Relaxed surfaces of Na8Al4GaBSi6O26HF (P1)

Miller indices refer to the conventional cell with roughly a = 8.6 Å, b = 8.6 Å, c = 8.6 Å, alpha = 90.0°, beta = 90.1°, gamma = 89.8°. A slab's termination, or an adsorbate's site, needn't be the most stable one. Unless it was free, the lattice is the bulk crystal's, which may come from another functional.

A (001) slab (8 Al, 2 B, 2 F, 2 Ga, 2 H, 16 Na, 52 O and 12 Si atoms), relaxed in r2SCAN with the first 52 atoms held:
96
Lattice="8.5911 0 0 0.0311 8.6346 0 0 0 32.0699" pbc="T T F"
Na 1.542 7.34 11.728
O 5.142 1.015 11.753
O 7.276 3.745 11.779
O 1.354 4.986 11.781
O 3.912 7.229 11.885
O 3.249 3.164 12.199
O 5.515 5.537 12.516
O 8.53 0.155 12.861
Al 4.392 2.063 12.94
Si 2.37 4.355 12.878
B 4.401 6.389 13.001
Si 6.455 4.32 13.061
O 3.291 5.553 13.496
O 5.636 3.057 13.7
H 7.235 1.324 13.828
O 7.908 0.683 14.107
O 3.609 1.004 14.091
O 1.536 3.714 14.12
O 4.893 7.229 14.117
Na 7.214 7.183 14.149
O 7.476 4.914 14.167
Na 1.418 1.386 14.403
Si 4.276 8.454 15.005
Al 0.215 4.293 15.111
O 5.437 0.526 15.859
Na 3.212 5.492 15.859
O 3.167 7.835 16.015
Na 5.795 2.851 16.055
O 8.146 3.002 16.069
O 0.911 5.47 16.185
O 7.573 7.195 16.443
O 1.389 1.258 16.756
Ga 6.511 8.458 17.179
Si 0.114 2.103 17.292
F 4.401 4.134 17.307
Si 0.109 6.372 17.271
Al 2.275 8.498 17.363
O 7.447 1.227 17.825
O 1.174 7.332 18.031
O 7.95 5.483 18.399
Na 3.005 2.791 18.545
O 0.646 2.95 18.575
O 5.593 7.736 18.586
O 3.223 0.39 18.714
Na 5.636 5.423 18.776
Al 0.028 4.305 19.481
Si 4.491 8.404 19.573
Na 7.35 1.427 20.034
O 5.12 1.01 20.398
O 7.253 3.739 20.424
O 1.331 4.98 20.426
Na 1.52 7.334 20.373
O 0.27 3.654 7.527
Na 6.777 4.669 7.486
O 7.497 7.092 7.831
Na 2.557 4.678 7.906
O 1.293 1.199 8.006
F 4.737 4.805 8.278
O 7.259 1.642 8.448
Si 0.204 2.332 8.426
O 1.625 6.817 8.444
Ga 6.927 8.565 8.789
Si 0.068 6.694 8.909
Al 1.773 8.543 9.031
O 8.13 5.43 9.723
O 5.578 7.949 9.837
O 0.103 8.104 9.863
O 0.481 2.744 9.996
O 3.024 0.173 10.142
Na 5.469 5.553 10.179
Al 0.093 4.209 10.846
Si 4.442 8.452 10.914
Na 7.445 1.464 11.233
O 3.849 7.231 20.504
O 3.139 3.086 20.888
O 5.484 5.566 21.033
Si 2.343 4.344 21.527
O 0.073 0.08 21.56
Al 4.361 2.033 21.616
Si 6.341 4.341 21.64
B 4.375 6.397 21.575
O 3.294 5.528 22.107
O 5.508 3.149 22.293
Na 7.217 7.383 22.639
O 4.908 7.158 22.687
O 3.703 0.962 22.821
O 1.508 3.806 22.838
O 7.386 4.881 22.808
Na 1.451 0.949 23.197
Al 8.464 3.621 23.244
Si 4.632 8.497 23.645
O 6.098 0.369 23.979
O 8.181 2.165 24.032
H 7.342 1.646 24.066
Na 3.807 5.785 24.318
O 3.804 7.946 24.902

A (001) slab (8 Al, 2 B, 2 F, 2 Ga, 2 H, 16 Na, 52 O and 12 Si atoms), relaxed in r2SCAN with the first 52 atoms held:
96
Lattice="8.5911 0 0 0.0311 8.6346 0 0 0 32.0699" pbc="T T F"
Na 1.542 7.34 11.728
O 5.142 1.015 11.753
O 7.276 3.745 11.779
O 1.354 4.986 11.781
O 3.912 7.229 11.885
O 3.249 3.164 12.199
O 5.515 5.537 12.516
O 8.53 0.155 12.861
Al 4.392 2.063 12.94
Si 2.37 4.355 12.878
B 4.401 6.389 13.001
Si 6.455 4.32 13.061
O 3.291 5.553 13.496
O 5.636 3.057 13.7
H 7.235 1.324 13.828
O 7.908 0.683 14.107
O 3.609 1.004 14.091
O 1.536 3.714 14.12
O 4.893 7.229 14.117
Na 7.214 7.183 14.149
O 7.476 4.914 14.167
Na 1.418 1.386 14.403
Si 4.276 8.454 15.005
Al 0.215 4.293 15.111
O 5.437 0.526 15.859
Na 3.212 5.492 15.859
O 3.167 7.835 16.015
Na 5.795 2.851 16.055
O 8.146 3.002 16.069
O 0.911 5.47 16.185
O 7.573 7.195 16.443
O 1.389 1.258 16.756
Ga 6.511 8.458 17.179
Si 0.114 2.103 17.292
F 4.401 4.134 17.307
Si 0.109 6.372 17.271
Al 2.275 8.498 17.363
O 7.447 1.227 17.825
O 1.174 7.332 18.031
O 7.95 5.483 18.399
Na 3.005 2.791 18.545
O 0.646 2.95 18.575
O 5.593 7.736 18.586
O 3.223 0.39 18.714
Na 5.636 5.423 18.776
Al 0.028 4.305 19.481
Si 4.491 8.404 19.573
Na 7.35 1.427 20.034
O 5.12 1.01 20.398
O 7.253 3.739 20.424
O 1.331 4.98 20.426
Na 1.52 7.334 20.373
O 0.268 3.655 7.525
Na 6.775 4.671 7.486
O 7.497 7.093 7.83
Na 2.556 4.68 7.906
O 1.294 1.201 8.005
F 4.735 4.806 8.278
O 7.259 1.643 8.446
Si 0.203 2.333 8.425
O 1.624 6.818 8.444
Ga 6.926 8.566 8.788
Si 0.067 6.695 8.909
Al 1.772 8.544 9.031
O 8.13 5.431 9.723
O 5.576 7.95 9.836
O 0.102 8.105 9.862
O 0.48 2.746 9.994
O 3.023 0.173 10.143
Na 5.467 5.554 10.18
Al 0.093 4.21 10.846
Si 4.441 8.452 10.914
Na 7.445 1.465 11.232
O 3.854 7.231 20.507
O 3.146 3.096 20.87
O 5.495 5.577 21.048
Si 2.345 4.342 21.522
O 0.088 0.052 21.584
Al 4.355 2.038 21.608
Si 6.345 4.341 21.646
B 4.376 6.399 21.582
O 3.294 5.526 22.1
O 5.507 3.146 22.288
O 4.889 7.162 22.704
Na 7.18 7.424 22.686
O 3.676 0.973 22.801
O 1.516 3.803 22.838
O 7.394 4.864 22.816
Al 8.473 3.598 23.233
Na 1.457 0.847 23.296
Si 4.56 8.498 23.656
O 8.179 2.137 24.016
O 6.006 0.375 24.052
H 7.325 1.649 24.074
Na 3.706 5.778 24.311
O 3.621 7.942 24.834

A (001) slab (8 Al, 2 B, 2 F, 2 Ga, 2 H, 16 Na, 52 O and 12 Si atoms), relaxed in r2SCAN with the first 51 atoms held:
96
Lattice="8.5911 0 0 0.0311 8.6346 0 0 0 31.9642" pbc="T T F"
O 1.536 3.714 11.631
O 7.476 4.914 11.678
Na 7.214 7.183 11.659
Na 1.418 1.386 11.913
Si 4.276 8.454 12.515
Al 0.215 4.293 12.621
O 5.437 0.526 13.37
Na 3.212 5.492 13.369
O 3.167 7.835 13.525
Na 5.795 2.851 13.565
O 8.146 3.002 13.58
O 0.911 5.47 13.696
O 7.573 7.195 13.953
O 1.389 1.258 14.266
Ga 6.511 8.458 14.69
Si 0.114 2.103 14.802
F 4.401 4.134 14.818
Si 0.109 6.372 14.781
Al 2.275 8.498 14.873
O 7.447 1.227 15.335
O 1.174 7.332 15.541
O 7.95 5.483 15.909
Na 3.005 2.791 16.055
O 0.646 2.95 16.085
O 5.593 7.736 16.096
O 3.223 0.39 16.225
Na 5.636 5.423 16.286
Al 0.028 4.305 16.991
Si 4.491 8.404 17.083
Na 7.35 1.427 17.544
O 5.12 1.01 17.908
O 7.253 3.739 17.934
O 1.331 4.98 17.936
Na 1.52 7.334 17.883
O 3.89 7.224 18.04
O 3.226 3.158 18.354
O 5.492 5.531 18.672
O 8.508 0.149 19.016
Si 2.348 4.349 19.034
Al 4.37 2.058 19.095
Si 6.433 4.314 19.216
B 4.379 6.383 19.156
O 3.269 5.547 19.651
O 5.614 3.051 19.855
H 7.213 1.319 19.983
O 3.587 0.998 20.246
O 7.886 0.677 20.262
O 1.513 3.708 20.276
O 7.454 4.908 20.323
O 4.871 7.223 20.272
Na 7.192 7.178 20.304
Na 7.388 0.933 7.338
O 0.406 2.459 7.295
Na 2.666 2.515 7.446
O 6.11 7.822 7.719
O 3.707 0.619 7.754
Na 6.329 5.679 7.966
Si 4.894 8.468 8.537
Al 0.114 3.138 8.826
Na 2.021 8.383 8.88
O 1.253 4.461 9.173
O 7.124 3.769 9.259
O 4.035 7.326 9.423
O 5.549 0.938 9.612
O 0.29 1.413 9.646
O 3.335 3.073 9.735
O 5.515 5.566 10.072
H 7.085 1.027 10.328
Si 2.374 4.256 10.322
Al 4.507 2.034 10.497
B 4.376 6.407 10.476
Si 6.404 4.318 10.61
O 7.987 0.99 10.766
O 3.196 5.571 10.844
O 5.548 3.163 11.357
O 3.597 0.988 11.607
O 4.851 7.164 11.709
Na 1.391 1.481 20.431
Al 0.192 4.286 21.183
Si 4.252 8.451 21.194
O 8.266 2.859 22.029
Na 3.102 5.514 21.97
O 5.496 0.291 22.144
O 0.715 5.652 22.121
Na 5.687 2.807 22.227
O 3.02 8.07 22.247
F 4.038 3.889 22.819
Ga 6.89 8.584 23.322
Al 1.834 8.434 23.459
Si 8.556 2.562 23.582
Si 0.177 5.875 23.626
O 7.366 6.813 23.564
O 1.214 1.43 23.667
O 7.269 1.606 24.049
O 0.052 4.214 24.188
O 1.252 6.987 24.235

A (01-1) slab (8 Al, 2 B, 2 F, 2 Ga, 2 H, 16 Na, 52 O and 12 Si atoms), relaxed in r2SCAN with the first 37 atoms held:
96
Lattice="8.5911 0 0 -0.0087 12.2143 0 0 0 27.6368" pbc="T T F"
Na 3.05 0.205 11.821
O 0.69 0.072 11.913
Na 7.228 6.314 11.925
O 5.528 8.632 11.912
O 1.434 2.554 12
O 4.907 6.303 11.979
O 1.367 9.542 12.042
O 5.481 3.706 12.115
Si 0.159 1.578 12.219
Si 4.29 4.81 12.219
B 4.415 7.687 12.173
Al 0.064 10.687 12.231
O 7.953 4.835 13.464
Na 5.672 10.396 13.521
F 4.446 0.132 13.646
Na 5.84 1.925 13.623
O 3.926 7.883 13.556
O 8.191 1.808 13.719
O 3.654 4.62 13.703
Na 1.556 7.916 13.745
Na 1.463 4.129 13.753
O 7.986 10.621 13.829
O 8.575 6.09 13.971
H 7.28 4.58 14.116
Si 4.527 7.727 15.068
Al 0.26 1.574 15.311
Al 4.437 4.686 15.266
O 5.629 8.897 15.292
Si 0.145 10.791 15.256
O 5.681 3.447 15.432
O 5.187 6.267 15.363
O 1.21 9.575 15.398
O 0.947 12.197 15.385
Na 3.256 0.198 15.631
O 1.58 2.685 15.6
Na 7.416 6.229 15.915
O 3.29 7.896 16.113
Na 1.666 2.821 7.136
O 7.94 2.828 7.386
Na 5.605 3.972 7.385
O 3.74 2.196 7.519
O 7.974 8.287 7.544
O 8.039 4.289 7.574
Na 5.916 7.662 7.687
F 4.715 5.911 8.017
Na 7.343 1.084 8.838
O 4.95 0.133 8.89
Si 4.337 1.699 8.883
O 0.764 6.148 8.979
Al 0.182 7.826 8.965
Si 0.119 4.686 9.063
O 5.653 2.613 9.248
O 1.272 3.576 9.298
Na 3.09 6.276 9.437
O 5.626 9.475 9.364
O 1.617 8.724 9.476
Al 4.591 10.815 9.485
O 3.327 1.758 10.177
O 7.589 4.667 10.243
O 7.582 7.913 10.335
O 3.268 10.53 10.519
Al 2.31 3.11 10.592
Ga 6.523 3.272 10.679
Si 6.53 9.069 10.684
Si 2.366 9.169 10.807
O 3.145 4.551 11.12
O 7.505 1.821 11.215
O 7.237 10.42 11.237
O 3.299 7.915 11.27
O 7.545 1.83 16.469
O 7.648 10.752 16.468
O 3.292 4.446 16.573
Al 2.337 9.25 16.669
Si 6.521 3.044 16.764
Ga 6.482 9.389 16.826
Si 2.366 3.167 16.926
O 3.303 10.624 17.114
O 7.307 4.349 17.339
O 3.264 1.856 17.39
O 7.497 7.939 17.39
Na 2.792 6.352 17.707
Na 7.089 0.081 17.933
B 4.511 1.556 17.87
O 5.501 2.512 17.935
O 1.509 8.556 18.083
O 4.838 0.28 18.179
O 1.403 3.576 18.153
O 5.627 10.056 18.285
Al 0.039 4.568 18.434
Si 0.119 7.802 18.424
Si 4.234 10.912 18.44
O 0.519 6.224 18.551
O 3.511 10.776 19.814
O 8.305 8.471 19.895
H 7.366 8.656 19.997
Na 1.708 9.744 20.127
